Relaxed surfaces of CuIn15O24 (R-3)

Miller indices refer to the conventional cell with roughly a = 14.3 Å, c = 8.7 Å. A slab's termination, or an adsorbate's site, needn't be the most stable one. Unless it was free, the lattice is the bulk crystal's, which may come from another functional.

A (0001) slab with H added as an adsorbate (3 Cu, 1 H, 45 In and 72 O atoms, net moment 5 μB), relaxed in r2SCAN with the first 40 atoms held:
121
Lattice="14.2698 0 0 7.1349 12.358 0 0 0 22.2041" pbc="T T F"
O 12.663 0.854 5.952
O 1.541 0.96 5.953
O 7.194 10.539 5.952
O 14.008 4.076 6.285
O 12.642 7.077 6.304
O 16.083 7.41 6.305
O 18.001 10.092 6.288
O 14.076 10.224 6.305
O 10.793 10.543 6.284
O 5.235 0.804 6.366
O 10.951 4.131 6.365
O 5.211 7.418 6.366
In 15.674 2.872 6.846
In 14.464 6.079 6.754
In 12.3 9.146 6.753
In 16.037 9.486 6.754
In 8.917 9.702 6.846
In 18.211 12.138 6.847
Cu 7.132 12.356 6.898
In 3.263 0.172 6.969
In 12.485 2.74 6.97
In 10.832 6.124 6.965
In 17.815 6.319 6.965
In 5.65 9.442 6.971
In 14.156 12.269 6.965
O 7.49 2.124 7.203
In 5.36 2.727 7.167
In 9.224 3.278 7.167
O 5.228 4.805 7.201
O 8.681 5.426 7.203
In 6.814 6.349 7.167
O 16.283 4.902 7.483
O 10.371 8.16 7.483
O 16.148 11.651 7.482
O 10.631 1.693 7.711
O 3.284 2.303 7.71
O 7.484 8.36 7.71
O 14.222 1.777 7.976
O 19.886 11.428 7.976
O 8.695 11.507 7.975
O 12.561 9.333 8.814
O 14.272 6.422 8.875
O 15.903 9.089 8.884
O 10.949 5.933 9.107
O 17.988 6.503 9.07
O 13.941 12.307 9.111
O 3.885 0.031 9.253
O 5.575 2.872 9.311
O 9.024 3.395 9.308
O 12.318 3.373 9.261
O 6.848 6.115 9.312
O 5.212 8.975 9.307
In 16.088 5.445 9.633
In 10.968 8.128 9.628
In 7.452 1.945 9.684
In 5.116 4.963 9.673
In 8.89 5.48 9.684
In 15.792 11.166 9.652
In 3.572 2.052 9.837
Cu 14.262 8.265 9.822
In 10.714 2.066 9.852
In 7.166 8.256 9.851
In 13.973 2.185 10.007
In 12.778 5.324 10.047
In 19.672 11.011 10.026
In 9.171 11.542 10.009
In 17.593 8.366 10.084
In 12.468 11.048 10.066
O 12.406 0.733 10.427
O 1.566 1.265 10.426
O 7.445 10.397 10.424
O 9.115 0.747 10.464
O 3.267 4.085 10.451
O 9.091 7.509 10.454
O 14.626 4.186 10.598
O 10.562 10.002 10.659
O 17.614 10.504 10.67
O 12.678 7.4 10.827
O 14.312 10.092 10.848
O 16.132 7.101 10.984
O 7.197 2.383 11.728
O 8.652 5.07 11.738
O 5.48 5.099 11.756
O 3.861 1.8 11.988
O 10.789 2.446 11.998
O 6.839 8.159 11.993
O 12.417 4.859 12.221
O 12.262 11.611 12.248
O 18.212 8.284 12.492
In 12.204 0.863 12.559
In 1.775 1.414 12.554
O 13.933 2.026 12.564
In 3.905 3.901 12.627
In 7.485 10.167 12.561
O 19.877 11.072 12.551
O 9.041 11.706 12.594
In 8.94 1.393 12.724
In 14.398 4.237 12.724
In 8.668 7.071 12.728
Cu 7.158 4.147 12.817
In 10.351 4.362 12.845
In 10.734 10.196 12.775
In 17.749 10.375 12.805
In 5.755 1.265 12.862
In 5.45 6.859 12.914
In 12.511 7.027 12.918
In 14.074 10.445 12.929
In 16.205 7.42 13.011
O 1.948 3.375 13.32
O 10.477 0.022 13.373
O 7.417 0.084 13.437
O 14.483 6.281 13.445
O 10.559 6.396 13.425
O 9.074 9.08 13.379
O 12.473 9.093 13.412
O 15.898 9.467 13.434
O 5.595 3.196 13.728
O 3.479 5.903 13.733
O 8.755 3.289 13.754
O 7.114 5.965 13.778
H 3.382 5.609 14.646

A (0001) slab with H added as an adsorbate (3 Cu, 1 H, 45 In and 72 O atoms, net moment 5 μB), relaxed in r2SCAN with the first 40 atoms held:
121
Lattice="14.2698 0 0 7.1349 12.358 0 0 0 22.2041" pbc="T T F"
O 12.663 0.854 5.952
O 1.541 0.96 5.953
O 7.194 10.539 5.952
O 14.008 4.076 6.285
O 12.642 7.077 6.304
O 16.083 7.41 6.305
O 18.001 10.092 6.288
O 14.076 10.224 6.305
O 10.793 10.543 6.284
O 5.235 0.804 6.366
O 10.951 4.131 6.365
O 5.211 7.418 6.366
In 15.674 2.872 6.846
In 14.464 6.079 6.754
In 12.3 9.146 6.753
In 16.037 9.486 6.754
In 8.917 9.702 6.846
In 18.211 12.138 6.847
Cu 7.132 12.356 6.898
In 3.263 0.172 6.969
In 12.485 2.74 6.97
In 10.832 6.124 6.965
In 17.815 6.319 6.965
In 5.65 9.442 6.971
In 14.156 12.269 6.965
O 7.49 2.124 7.203
In 5.36 2.727 7.167
In 9.224 3.278 7.167
O 5.228 4.805 7.201
O 8.681 5.426 7.203
In 6.814 6.349 7.167
O 16.283 4.902 7.483
O 10.371 8.16 7.483
O 16.148 11.651 7.482
O 10.631 1.693 7.711
O 3.284 2.303 7.71
O 7.484 8.36 7.71
O 14.222 1.777 7.976
O 19.886 11.428 7.976
O 8.695 11.507 7.975
O 14.186 6.212 8.817
O 12.689 9.194 8.848
O 15.789 9.154 8.904
O 10.92 5.931 9.118
O 17.926 6.511 9.103
O 13.913 12.346 9.059
O 3.878 0.012 9.264
O 5.549 2.878 9.304
O 12.294 3.34 9.263
O 8.995 3.403 9.311
O 6.829 6.122 9.306
O 19.443 8.983 9.256
In 16.026 5.424 9.63
In 7.407 1.981 9.726
In 5.085 4.965 9.679
In 8.87 5.493 9.683
In 10.976 8.096 9.674
In 15.751 11.222 9.661
In 7.116 8.246 9.843
Cu 14.258 8.196 9.833
In 3.564 2.07 9.853
In 10.685 2.064 9.854
In 12.487 11.012 9.896
In 13.959 2.16 10.016
In 19.646 11.009 10.005
In 9.159 11.534 10.044
In 12.744 5.263 10.059
In 17.535 8.4 10.055
O 12.378 0.722 10.422
O 1.575 1.272 10.414
O 7.426 10.365 10.398
O 9.061 0.791 10.47
O 3.235 4.104 10.472
O 9.081 7.558 10.462
O 14.605 4.143 10.646
O 17.573 10.564 10.602
O 15.824 7.257 10.845
O 12.683 7.361 10.828
O 10.729 10.072 10.784
O 14.183 10.472 11.005
O 5.563 4.989 11.721
O 8.641 5.072 11.728
O 7.107 2.338 11.786
O 3.889 1.743 11.981
O 10.745 2.428 12.004
O 6.775 8.118 11.982
O 12.366 4.819 12.234
O 18.165 8.312 12.21
O 8.97 11.658 12.448
In 7.403 10.124 12.535
O 19.82 11.058 12.53
In 12.142 0.849 12.553
In 1.775 1.377 12.553
O 13.899 1.969 12.567
In 8.867 1.38 12.711
In 3.84 3.976 12.705
In 8.609 7.057 12.739
In 17.721 10.34 12.734
Cu 7.117 4.155 12.813
In 14.354 4.183 12.759
In 10.314 4.352 12.855
In 5.341 6.785 12.86
In 12.499 7.006 12.907
In 16.24 7.289 12.926
In 10.631 10.201 12.93
In 5.659 1.349 13.086
In 14.164 10.36 13.065
O 1.905 3.302 13.331
O 17.52 12.339 13.324
O 7.264 0.041 13.427
O 14.442 6.25 13.406
O 10.535 6.422 13.405
O 8.974 9.069 13.43
O 12.46 9.148 13.364
O 15.937 9.359 13.449
O 3.479 5.937 13.452
O 8.716 3.274 13.746
O 5.542 3.281 13.816
O 7.07 5.959 13.755
O 11.586 11.922 13.831
H 11.957 11.656 14.681

A (0001) slab with H added as an adsorbate (3 Cu, 1 H, 45 In and 72 O atoms, net moment 3.9 μB), relaxed in r2SCAN with the first 40 atoms held:
121
Lattice="14.2698 0 0 7.1349 12.358 0 0 0 22.2041" pbc="T T F"
O 12.663 0.854 5.952
O 1.541 0.96 5.953
O 7.194 10.539 5.952
O 14.008 4.076 6.285
O 12.642 7.077 6.304
O 16.083 7.41 6.305
O 18.001 10.092 6.288
O 14.076 10.224 6.305
O 10.793 10.543 6.284
O 5.235 0.804 6.366
O 10.951 4.131 6.365
O 5.211 7.418 6.366
In 15.674 2.872 6.846
In 14.464 6.079 6.754
In 12.3 9.146 6.753
In 16.037 9.486 6.754
In 8.917 9.702 6.846
In 18.211 12.138 6.847
Cu 7.132 12.356 6.898
In 3.263 0.172 6.969
In 12.485 2.74 6.97
In 10.832 6.124 6.965
In 17.815 6.319 6.965
In 5.65 9.442 6.971
In 14.156 12.269 6.965
O 7.49 2.124 7.203
In 5.36 2.727 7.167
In 9.224 3.278 7.167
O 5.228 4.805 7.201
O 8.681 5.426 7.203
In 6.814 6.349 7.167
O 16.283 4.902 7.483
O 10.371 8.16 7.483
O 16.148 11.651 7.482
O 10.631 1.693 7.711
O 3.284 2.303 7.71
O 7.484 8.36 7.71
O 14.222 1.777 7.976
O 19.886 11.428 7.976
O 8.695 11.507 7.975
O 15.933 9.108 8.841
O 12.677 9.192 8.848
O 14.225 6.425 8.871
O 10.912 5.898 9.107
O 17.968 6.492 9.112
O 13.926 12.232 9.085
O 3.892 0.021 9.269
O 5.57 2.873 9.301
O 9.006 3.395 9.324
O 12.313 3.364 9.265
O 6.83 6.11 9.308
O 5.206 8.978 9.26
In 7.448 1.88 9.61
In 16.074 5.453 9.646
In 10.96 8.071 9.63
In 15.794 11.144 9.621
In 5.127 4.947 9.724
In 8.851 5.46 9.71
In 10.711 2.05 9.844
In 7.14 8.251 9.841
In 3.586 2.062 9.862
Cu 14.27 8.224 9.855
In 13.97 2.181 10.012
In 12.469 10.996 10.049
In 19.66 11.01 10.013
In 9.164 11.547 10.016
In 12.746 5.298 10.075
In 17.582 8.391 10.061
O 9.143 0.713 10.385
O 12.406 0.73 10.421
O 1.576 1.287 10.41
O 7.434 10.378 10.413
O 3.286 4.118 10.504
O 9.072 7.481 10.469
O 14.612 4.198 10.613
O 10.565 9.959 10.595
O 17.612 10.546 10.62
O 14.315 10.021 10.84
O 12.595 7.33 10.872
O 15.874 7.251 10.866
O 7.13 2.08 11.615
O 5.66 5.026 11.816
O 8.504 5.105 11.818
O 3.841 1.816 12.025
O 10.726 2.418 11.994
O 6.798 8.104 11.969
O 12.35 4.799 12.25
O 18.161 8.34 12.238
O 12.247 11.545 12.203
In 12.164 0.845 12.546
In 1.761 1.405 12.546
O 13.899 2 12.537
In 7.44 10.157 12.544
O 19.844 11.057 12.546
O 9.029 11.688 12.503
In 8.864 1.304 12.663
In 3.876 3.948 12.74
Cu 7.117 4.027 12.695
In 8.649 7.124 12.711
In 10.718 10.167 12.726
In 5.715 1.183 12.846
In 14.361 4.201 12.751
In 10.27 4.317 12.841
In 5.301 6.868 12.849
In 17.683 10.358 12.751
In 14.061 10.357 12.945
In 12.46 6.965 12.952
In 16.219 7.311 12.952
O 17.562 12.351 13.337
O 16.168 3.329 13.351
O 3.496 5.934 13.446
O 14.436 6.241 13.413
O 10.477 6.345 13.448
O 12.425 9.042 13.409
O 9.048 9.102 13.357
O 15.888 9.374 13.416
O 14.505 12.343 13.49
O 5.667 3.162 13.678
O 8.618 3.236 13.654
O 6.993 6.64 14.136
H 7.03 5.918 14.773

A (0001) slab with H added as an adsorbate (3 Cu, 1 H, 45 In and 72 O atoms, net moment 5 μB), relaxed in r2SCAN with the first 40 atoms held:
121
Lattice="14.2698 0 0 7.1349 12.358 0 0 0 22.2041" pbc="T T F"
O 12.663 0.854 5.952
O 1.541 0.96 5.953
O 7.194 10.539 5.952
O 14.008 4.076 6.285
O 12.642 7.077 6.304
O 16.083 7.41 6.305
O 18.001 10.092 6.288
O 14.076 10.224 6.305
O 10.793 10.543 6.284
O 5.235 0.804 6.366
O 10.951 4.131 6.365
O 5.211 7.418 6.366
In 15.674 2.872 6.846
In 14.464 6.079 6.754
In 12.3 9.146 6.753
In 16.037 9.486 6.754
In 8.917 9.702 6.846
In 18.211 12.138 6.847
Cu 7.132 12.356 6.898
In 3.263 0.172 6.969
In 12.485 2.74 6.97
In 10.832 6.124 6.965
In 17.815 6.319 6.965
In 5.65 9.442 6.971
In 14.156 12.269 6.965
O 7.49 2.124 7.203
In 5.36 2.727 7.167
In 9.224 3.278 7.167
O 5.228 4.805 7.201
O 8.681 5.426 7.203
In 6.814 6.349 7.167
O 16.283 4.902 7.483
O 10.371 8.16 7.483
O 16.148 11.651 7.482
O 10.631 1.693 7.711
O 3.284 2.303 7.71
O 7.484 8.36 7.71
O 14.222 1.777 7.976
O 19.886 11.428 7.976
O 8.695 11.507 7.975
O 15.934 9.121 8.837
O 14.215 6.417 8.869
O 12.706 9.167 8.856
O 10.912 5.897 9.105
O 17.954 6.498 9.114
O 13.925 12.249 9.094
O 3.894 0.014 9.259
O 5.57 2.868 9.305
O 9.005 3.39 9.321
O 12.309 3.36 9.264
O 6.829 6.106 9.308
O 5.206 8.976 9.259
In 7.442 1.9 9.629
In 16.064 5.449 9.641
In 10.96 8.063 9.631
In 15.792 11.156 9.625
In 5.114 4.949 9.725
In 8.854 5.458 9.716
In 10.706 2.047 9.847
In 7.139 8.241 9.841
In 3.576 2.06 9.854
Cu 14.266 8.221 9.852
In 13.967 2.177 10.013
In 12.471 10.997 10.049
In 19.669 11.004 10.014
In 9.168 11.538 10.015
In 12.739 5.289 10.079
In 17.578 8.398 10.051
O 9.112 0.727 10.417
O 12.401 0.723 10.413
O 1.57 1.273 10.403
O 7.442 10.364 10.409
O 3.266 4.112 10.486
O 9.071 7.489 10.462
O 14.606 4.196 10.612
O 10.583 9.956 10.59
O 17.609 10.556 10.614
O 15.835 7.275 10.848
O 14.315 10.027 10.837
O 12.582 7.317 10.882
O 7.145 2.174 11.661
O 5.625 5.017 11.801
O 8.557 5.093 11.804
O 3.84 1.807 12
O 10.745 2.404 11.989
O 6.801 8.087 11.976
O 18.153 8.33 12.215
O 12.25 11.546 12.208
O 12.355 4.789 12.256
In 12.175 0.834 12.541
In 1.766 1.395 12.537
O 13.907 1.987 12.526
In 7.448 10.137 12.539
O 19.853 11.042 12.522
O 9.036 11.675 12.496
In 8.899 1.307 12.701
In 3.872 3.942 12.738
Cu 7.122 3.95 12.702
In 8.661 7.097 12.702
In 10.723 10.157 12.725
In 17.691 10.348 12.744
In 14.364 4.194 12.751
In 5.293 6.847 12.831
In 5.704 1.18 12.857
In 10.287 4.306 12.855
In 16.211 7.311 12.943
In 14.066 10.355 12.939
In 12.461 6.958 12.964
O 16.167 3.317 13.345
O 9.056 9.083 13.348
O 3.478 5.935 13.438
O 14.437 6.237 13.409
O 12.434 9.043 13.407
O 15.891 9.375 13.41
O 17.586 12.334 13.353
O 10.491 6.342 13.47
O 14.517 12.35 13.451
O 5.613 3.119 13.716
O 8.684 3.206 13.702
O 6.999 6.555 14.096
H 7.038 5.88 14.781

A (0001) slab with H added as an adsorbate (3 Cu, 1 H, 45 In and 72 O atoms, net moment 3.1 μB), relaxed in r2SCAN with the first 40 atoms held:
121
Lattice="14.2698 0 0 7.1349 12.358 0 0 0 22.2041" pbc="T T F"
O 12.663 0.854 5.952
O 1.541 0.96 5.953
O 7.194 10.539 5.952
O 14.008 4.076 6.285
O 12.642 7.077 6.304
O 16.083 7.41 6.305
O 18.001 10.092 6.288
O 14.076 10.224 6.305
O 10.793 10.543 6.284
O 5.235 0.804 6.366
O 10.951 4.131 6.365
O 5.211 7.418 6.366
In 15.674 2.872 6.846
In 14.464 6.079 6.754
In 12.3 9.146 6.753
In 16.037 9.486 6.754
In 8.917 9.702 6.846
In 18.211 12.138 6.847
Cu 7.132 12.356 6.898
In 3.263 0.172 6.969
In 12.485 2.74 6.97
In 10.832 6.124 6.965
In 17.815 6.319 6.965
In 5.65 9.442 6.971
In 14.156 12.269 6.965
O 7.49 2.124 7.203
In 5.36 2.727 7.167
In 9.224 3.278 7.167
O 5.228 4.805 7.201
O 8.681 5.426 7.203
In 6.814 6.349 7.167
O 16.283 4.902 7.483
O 10.371 8.16 7.483
O 16.148 11.651 7.482
O 10.631 1.693 7.711
O 3.284 2.303 7.71
O 7.484 8.36 7.71
O 14.222 1.777 7.976
O 19.886 11.428 7.976
O 8.695 11.507 7.975
O 16.054 9.15 8.811
O 14.194 6.389 8.875
O 12.688 9.151 8.864
O 10.883 5.871 9.092
O 17.967 6.48 9.118
O 13.925 12.221 9.078
O 3.896 0.014 9.274
O 5.566 2.867 9.301
O 9 3.384 9.328
O 12.307 3.356 9.285
O 6.821 6.105 9.311
O 5.221 8.974 9.265
In 7.447 1.862 9.589
In 16.053 5.454 9.646
In 10.946 8.049 9.637
In 15.813 11.127 9.618
In 5.118 4.938 9.706
In 8.838 5.448 9.697
In 10.711 2.041 9.846
In 7.142 8.247 9.847
Cu 14.267 8.214 9.846
In 3.584 2.053 9.862
In 13.973 2.18 10.016
In 12.479 10.972 10.042
In 19.661 11.009 10.012
In 9.166 11.538 10.017
In 12.723 5.292 10.094
In 17.594 8.392 10.056
O 9.148 0.703 10.377
O 12.409 0.729 10.436
O 1.578 1.28 10.419
O 7.431 10.376 10.427
O 3.285 4.114 10.509
O 9.054 7.451 10.488
O 14.604 4.19 10.637
O 10.557 9.948 10.588
O 17.637 10.556 10.649
O 15.855 7.265 10.844
O 14.331 10.031 10.837
O 12.444 7.248 10.932
O 7.121 2.051 11.59
O 5.68 4.999 11.821
O 8.462 5.08 11.828
O 3.842 1.815 12.042
O 10.693 2.401 12.013
O 6.793 8.095 11.982
O 18.155 8.326 12.241
O 12.243 11.527 12.195
O 12.334 4.752 12.311
O 9.035 11.677 12.511
In 12.158 0.833 12.562
In 8.85 1.27 12.632
In 1.752 1.39 12.557
O 13.897 1.979 12.561
In 7.439 10.155 12.559
O 19.849 11.054 12.591
In 3.859 3.939 12.723
Cu 7.104 4.034 12.679
In 8.634 7.117 12.726
In 10.72 10.147 12.72
In 5.715 1.16 12.823
In 14.35 4.184 12.773
In 10.256 4.298 12.848
In 17.689 10.346 12.767
In 5.292 6.862 12.854
In 16.2 7.306 12.929
In 14.061 10.34 12.934
In 12.427 6.936 12.987
O 17.551 12.344 13.347
O 16.166 3.313 13.362
O 3.486 5.917 13.412
O 14.427 6.232 13.41
O 12.421 9.028 13.416
O 9.047 9.092 13.361
O 15.888 9.365 13.421
O 10.434 6.307 13.486
O 14.494 12.334 13.495
O 5.705 3.177 13.644
O 8.543 3.239 13.623
O 6.976 6.616 14.146
H 7.015 5.873 14.759

A (0001) slab (3 Cu, 45 In and 72 O atoms, net moment 6 μB), relaxed in r2SCAN with the first 40 atoms held:
120
Lattice="14.2698 0 0 7.1349 12.358 0 0 0 22.2041" pbc="T T F"
O 12.663 0.854 5.952
O 1.541 0.96 5.953
O 7.194 10.539 5.952
O 14.008 4.076 6.285
O 12.642 7.077 6.304
O 16.083 7.41 6.305
O 18.001 10.092 6.288
O 14.076 10.224 6.305
O 10.793 10.543 6.284
O 5.235 0.804 6.366
O 10.951 4.131 6.365
O 5.211 7.418 6.366
In 15.674 2.872 6.846
In 14.464 6.079 6.754
In 12.3 9.146 6.753
In 16.037 9.486 6.754
In 8.917 9.702 6.846
In 18.211 12.138 6.847
Cu 7.132 12.356 6.898
In 3.263 0.172 6.969
In 12.485 2.74 6.97
In 10.832 6.124 6.965
In 17.815 6.319 6.965
In 5.65 9.442 6.971
In 14.156 12.269 6.965
O 7.49 2.124 7.203
In 5.36 2.727 7.167
In 9.224 3.278 7.167
O 5.228 4.805 7.201
O 8.681 5.426 7.203
In 6.814 6.349 7.167
O 16.283 4.902 7.483
O 10.371 8.16 7.483
O 16.148 11.651 7.482
O 10.631 1.693 7.711
O 3.284 2.303 7.71
O 7.484 8.36 7.71
O 14.222 1.777 7.976
O 19.886 11.428 7.976
O 8.695 11.507 7.975
O 14.227 6.43 8.86
O 15.855 9.106 8.86
O 12.723 9.177 8.86
O 10.94 5.922 9.108
O 17.937 6.514 9.108
O 13.926 12.276 9.108
O 3.889 0.013 9.254
O 5.563 2.854 9.3
O 9.012 3.391 9.3
O 12.309 3.363 9.255
O 6.822 6.11 9.3
O 5.199 8.98 9.255
In 16.065 5.452 9.635
In 10.957 8.074 9.634
In 15.782 11.187 9.635
In 7.436 1.944 9.687
In 5.098 4.942 9.688
In 8.864 5.468 9.687
In 3.565 2.059 9.851
In 10.7 2.058 9.851
In 7.133 8.237 9.851
Cu 14.268 8.238 9.852
In 13.964 2.173 10.016
In 19.673 11.007 10.016
In 9.167 11.534 10.015
In 12.753 5.288 10.068
In 17.579 8.402 10.068
In 12.47 11.023 10.068
O 12.388 0.726 10.403
O 9.09 0.754 10.449
O 1.568 1.264 10.402
O 3.241 4.105 10.448
O 9.067 7.495 10.448
O 7.444 10.365 10.402
O 14.609 4.199 10.595
O 10.599 9.961 10.595
O 17.595 10.554 10.595
O 15.813 7.298 10.843
O 12.681 7.369 10.843
O 14.309 10.045 10.842
O 7.178 2.34 11.727
O 5.57 4.968 11.728
O 8.65 5.047 11.727
O 3.847 1.815 11.993
O 10.769 2.424 11.992
O 6.783 8.115 11.993
O 12.386 4.826 12.221
O 18.164 8.315 12.219
O 12.254 11.573 12.219
In 12.176 0.839 12.536
In 1.771 1.391 12.535
O 13.91 1.994 12.499
In 7.452 10.126 12.536
O 19.854 11.05 12.499
O 9.039 11.67 12.498
In 8.915 1.377 12.732
In 3.867 3.947 12.733
In 14.379 4.207 12.738
In 8.617 7.033 12.731
In 10.722 10.156 12.737
In 17.703 10.351 12.738
Cu 7.132 4.12 12.806
In 5.726 1.246 12.857
In 10.323 4.337 12.857
In 5.349 6.774 12.857
In 12.498 6.989 12.949
In 16.235 7.33 12.949
In 14.072 10.396 12.949
O 16.165 3.313 13.337
O 9.055 9.057 13.337
O 17.584 12.344 13.337
O 7.392 0.042 13.419
O 3.473 5.933 13.42
O 14.46 6.25 13.399
O 10.534 6.383 13.417
O 12.452 9.065 13.398
O 15.894 9.398 13.399
O 5.591 3.158 13.751
O 8.735 3.264 13.751
O 7.072 5.935 13.751
